Relaxed structures: I4/mmm MoSi2(001) on F-43m SiC(110)

4 cells of MoSi2(001) on 3 of SiC(110), with [110] along [001]; the film is strained by +2.0% and −3.8% in the plane and +0.9% along its normal. The learned potential PET-MAD placed the film on the substrate, for up to three pairs of terminations. DFT then relaxed up to 6 Å on each side of the interface, with the rest of the substrate held and the rest of the film rigid, and the same atoms of each slab alone.

The interface (36 C, 12 Mo and 60 Si atoms), relaxed in r2SCAN+rVV10:
108
Lattice="0 4.3503 0 -9.2285 0 0 0 0 43.2" pbc="T T F"
C -6.155 1.129 7.107
C -3.079 1.129 7.107
C -0.002 1.129 7.107
Si -7.694 1.952 7.345
Si -4.618 1.952 7.345
Si -1.542 1.952 7.345
Si -6.154 0.003 8.576
Si -3.077 0.003 8.576
Si -0.001 0.003 8.576
C -7.692 3.291 8.614
C -4.616 3.291 8.614
C -1.54 3.291 8.614
C -6.154 1.085 10.158
C -3.078 1.085 10.158
C -0.002 1.085 10.158
Si -7.692 2.173 10.185
Si -4.616 2.173 10.185
Si -1.539 2.173 10.185
Si -6.153 0.003 11.699
Si -3.077 0.003 11.699
Si -0.001 0.003 11.699
C -7.692 3.267 11.703
C -4.616 3.267 11.703
C -1.54 3.267 11.703
C -6.152 1.088 13.238
C -3.076 1.088 13.238
C 0 1.088 13.238
Si -7.69 2.175 13.238
Si -4.614 2.175 13.238
Si -1.538 2.175 13.238
Si -6.152 0 14.776
Si -3.076 0 14.776
Si 0 0 14.776
C -7.69 3.263 14.776
C -4.614 3.263 14.776
C -1.538 3.263 14.776
C -6.152 1.088 16.314
C -3.076 1.088 16.314
C 0 1.088 16.314
Si -7.69 2.175 16.314
Si -4.614 2.175 16.314
Si -1.538 2.175 16.314
Si -6.152 0 17.852
Si -3.076 0 17.852
Si 0 0 17.852
C -7.69 3.263 17.852
C -4.614 3.263 17.852
C -1.538 3.263 17.852
C -6.155 1.088 19.395
C -3.077 1.086 19.383
C -0.001 1.088 19.394
Si -7.692 2.176 19.395
Si -4.616 2.175 19.391
Si -1.539 2.175 19.393
C -7.694 3.27 20.935
C -4.623 3.261 20.929
C -1.536 3.262 20.934
Si -6.155 4.348 20.937
Si -3.079 4.348 20.915
Si -0.005 4.35 20.936
C -3.08 1.116 22.427
C -9.219 1.088 22.478
C -6.176 1.085 22.482
Si -7.697 2.17 22.465
Si -4.639 2.169 22.469
Si -1.525 2.174 22.481
C -4.657 3.314 23.938
Si -3.086 4.348 23.907
Si -9.156 0.014 24.046
C -1.506 3.32 23.967
Si -6.228 0.008 24.051
C -7.699 3.149 24.075
Si -7.699 1.615 25.403
Si -4.949 2.954 25.75
Si -1.252 2.972 25.793
Si -3.109 0.953 25.973
Mo -5.53 0.88 27.024
Mo -0.762 0.881 27.085
Mo -7.779 3.175 27.249
Mo -3.137 3.077 27.349
Si -7.75 1.008 28.402
Si -5.522 3.065 28.438
Si -3.125 0.899 28.529
Si -0.776 3.063 28.473
Si -5.458 0.905 29.786
Si -0.827 0.906 29.793
Si -7.755 3.106 29.789
Si -3.153 3.083 29.838
Mo -7.757 0.914 31.104
Mo -3.143 0.914 31.104
Mo -5.45 3.089 31.104
Mo -0.836 3.089 31.104
Si -5.449 0.913 32.389
Si -0.835 0.913 32.389
Si -7.757 3.088 32.389
Si -3.142 3.088 32.389
Si -7.752 0.914 33.699
Si -3.138 0.914 33.699
Si -5.445 3.089 33.699
Si -0.831 3.089 33.699
Mo -5.445 0.914 34.953
Mo -0.831 0.914 34.953
Mo -7.752 3.089 34.953
Mo -3.138 3.089 34.953
Si -7.749 0.913 36.219
Si -3.135 0.913 36.219
Si -5.442 3.088 36.219
Si -0.828 3.088 36.219

The strained slab of I4/mmm MoSi2(001) alone (12 Mo and 24 Si atoms), relaxed in r2SCAN+rVV10:
36
Lattice="0 4.3503 0 -9.2285 0 0 0 0 24" pbc="T T F"
Si -7.941 0.823 6.886
Si -3.327 0.823 6.886
Si -5.633 2.998 6.886
Si -1.019 2.998 6.886
Mo -5.634 0.823 8.103
Mo -1.019 0.823 8.103
Mo -7.941 2.998 8.103
Mo -3.326 2.998 8.103
Si -7.94 0.822 9.39
Si -3.326 0.822 9.39
Si -5.633 2.998 9.39
Si -1.019 2.998 9.39
Si -5.631 0.822 10.695
Si -1.017 0.822 10.695
Si -7.938 2.997 10.695
Si -3.324 2.997 10.695
Mo -7.937 0.821 12.002
Mo -3.323 0.821 12.002
Mo -5.63 2.997 12.002
Mo -1.016 2.997 12.002
Si -5.63 0.821 13.286
Si -1.015 0.821 13.286
Si -7.937 2.996 13.286
Si -3.322 2.996 13.286
Si -7.932 0.821 14.597
Si -3.318 0.821 14.597
Si -5.625 2.997 14.597
Si -1.011 2.997 14.597
Mo -5.625 0.821 15.85
Mo -1.011 0.821 15.85
Mo -7.932 2.997 15.85
Mo -3.318 2.997 15.85
Si -7.929 0.821 17.116
Si -3.315 0.821 17.116
Si -5.622 2.996 17.116
Si -1.008 2.996 17.116
